Relaxed crystal structures

Ag3V2F14 (C2/m), relaxed in r2SCAN+U:
{"group": "C2/m", "cell": {"a": 11.467, "b": 10.348, "c": 7.699, "beta": 125.22}, "sites": [["Ag", "2a", 0, 0, 0], ["Ag", "2c", 0, 0, 0.5], ["Ag", "2d", 0, 0.5, 0.5], ["V", "4f", 0.25, 0.25, 0.5], ["F", "8j", 0.1736, 0.1503, 0.2686], ["F", "8j", 0.2029, 0.1346, 0.6201], ["F", "8j", 0.4181, 0.1682, 0.6103], ["F", "4i", 0.9211, 0, 0.1806]]}

Ag3V2F14 (C2/m), relaxed in r2SCAN+U:
{"group": "C2/m", "cell": {"a": 8.03, "b": 16.17, "c": 5.577, "beta": 120.62}, "sites": [["Ag", "2a", 0, 0, 0], ["Ag", "4h", 0, 0.3908, 0.5], ["V", "4h", 0, 0.1707, 0.5], ["F", "4i", 0.2867, 0, 0.3086], ["F", "8j", 0.9028, 0.0937, 0.2257], ["F", "8j", 0.9181, 0.2502, 0.2486], ["F", "8j", 0.2237, 0.163, 0.5062]]}

Ag2V2F15 (P-1), relaxed in r2SCAN+U:
{"group": "P-1", "cell": {"a": 6.686, "b": 7.419, "c": 7.645, "alpha": 105.97, "beta": 105.46, "gamma": 105.77}, "sites": [["Ag", "1a", 0, 0, 0], ["Ag", "1d", 0.5, 0, 0], ["V", "2i", 0.153, 0.674, 0.2787], ["F", "1c", 0, 0.5, 0], ["F", "2i", 0.0311, 0.8551, 0.2005], ["F", "2i", 0.1009, 0.428, 0.7011], ["F", "2i", 0.1786, 0.8545, 0.8566], ["F", "2i", 0.2425, 0.4863, 0.3129], ["F", "2i", 0.2853, 0.8442, 0.5136], ["F", "2i", 0.3693, 0.7755, 0.202], ["F", "2i", 0.4117, 0.1906, 0.1528]]}

Ag2V2F15 (P2/m), relaxed in r2SCAN+U:
{"group": "P2/m", "cell": {"a": 5.582, "b": 11.784, "c": 5.584, "beta": 90.14}, "sites": [["Ag", "1a", 0, 0, 0], ["Ag", "1g", 0.5, 0, 0.5], ["V", "2i", 0, 0.3371, 0], ["F", "1b", 0, 0.5, 0], ["F", "2i", 0, 0.18, 0], ["F", "2m", 0.1982, 0, 0.6809], ["F", "2m", 0.3195, 0, 0.1969], ["F", "4o", 0.1613, 0.3298, 0.2673], ["F", "4o", 0.266, 0.3484, 0.84]]}

Ag2V2F15 (P-1), relaxed in r2SCAN+U:
{"group": "P-1", "cell": {"a": 5.552, "b": 5.38, "c": 10.72, "alpha": 89.55, "beta": 112.29, "gamma": 90.83}, "sites": [["Ag", "1a", 0, 0, 0], ["Ag", "1e", 0.5, 0.5, 0], ["V", "2i", 0.0644, 0.657, 0.3512], ["F", "1g", 0, 0.5, 0.5], ["F", "2i", 0.2337, 0.304, 0.0466], ["F", "2i", 0.7085, 0.1897, 0.019], ["F", "2i", 0.1324, 0.7986, 0.2193], ["F", "2i", 0.7414, 0.5511, 0.2333], ["F", "2i", 0.3605, 0.7483, 0.469], ["F", "2i", 0.1702, 0.3661, 0.3244], ["F", "2i", 0.8974, 0.91, 0.3757]]}

TaVF7 (Cmcm), relaxed in r2SCAN+U:
{"group": "Cmcm", "cell": {"a": 5.656, "b": 15.41, "c": 5.709}, "sites": [["V", "4c", 0, 0.3859, 0.25], ["Ta", "4c", 0, 0.1206, 0.25], ["F", "4c", 0, 0.2477, 0.25], ["F", "4c", 0, 0.0005, 0.25], ["F", "4c", 0, 0.5092, 0.25], ["F", "16h", 0.2651, 0.3705, 0.508]]}

Au2V2F15 (P-1), relaxed in r2SCAN+U:
{"group": "P-1", "cell": {"a": 5.409, "b": 5.433, "c": 10.382, "alpha": 98.4, "beta": 112.12, "gamma": 93.29}, "sites": [["Au", "1a", 0, 0, 0], ["Au", "1e", 0.5, 0.5, 0], ["V", "2i", 0.0412, 0.8089, 0.3377], ["F", "1b", 0, 1, 0.5], ["F", "2i", 0.2935, 0.2789, 0.0846], ["F", "2i", 0.7526, 0.2131, 0.0458], ["F", "2i", 0.0796, 0.6525, 0.1867], ["F", "2i", 0.8792, 0.5469, 0.3643], ["F", "2i", 0.3536, 0.7571, 0.4501], ["F", "2i", 0.1574, 0.0991, 0.3115], ["F", "2i", 0.7063, 0.8654, 0.225]]}

Au2V2F15 (P-1), relaxed in r2SCAN+U:
{"group": "P-1", "cell": {"a": 6.418, "b": 5.053, "c": 9.386, "alpha": 94.3, "beta": 94.36, "gamma": 100.01}, "sites": [["Au", "1a", 0, 0, 0], ["Au", "1e", 0.5, 0.5, 0], ["V", "2i", 0.2962, 0.3162, 0.6189], ["F", "1h", 0.5, 0.5, 0.5], ["F", "2i", 0.164, 0.3674, 0.0305], ["F", "2i", 0.7292, 0.1044, 0.0235], ["F", "2i", 0.1182, 0.1675, 0.7292], ["F", "2i", 0.1796, 0.1346, 0.4642], ["F", "2i", 0.4533, 0.5419, 0.7821], ["F", "2i", 0.1755, 0.5952, 0.6004], ["F", "2i", 0.485, 0.1162, 0.6526]]}

TiVF6 (Fm-3m), relaxed in r2SCANh:
{"group": "Fm-3m", "cell": {"a": 7.801}, "sites": [["V", "4a", 0, 0, 0], ["Ti", "4b", 0.5, 0.5, 0.5], ["F", "24e", 0.2597, 0, 0]]}
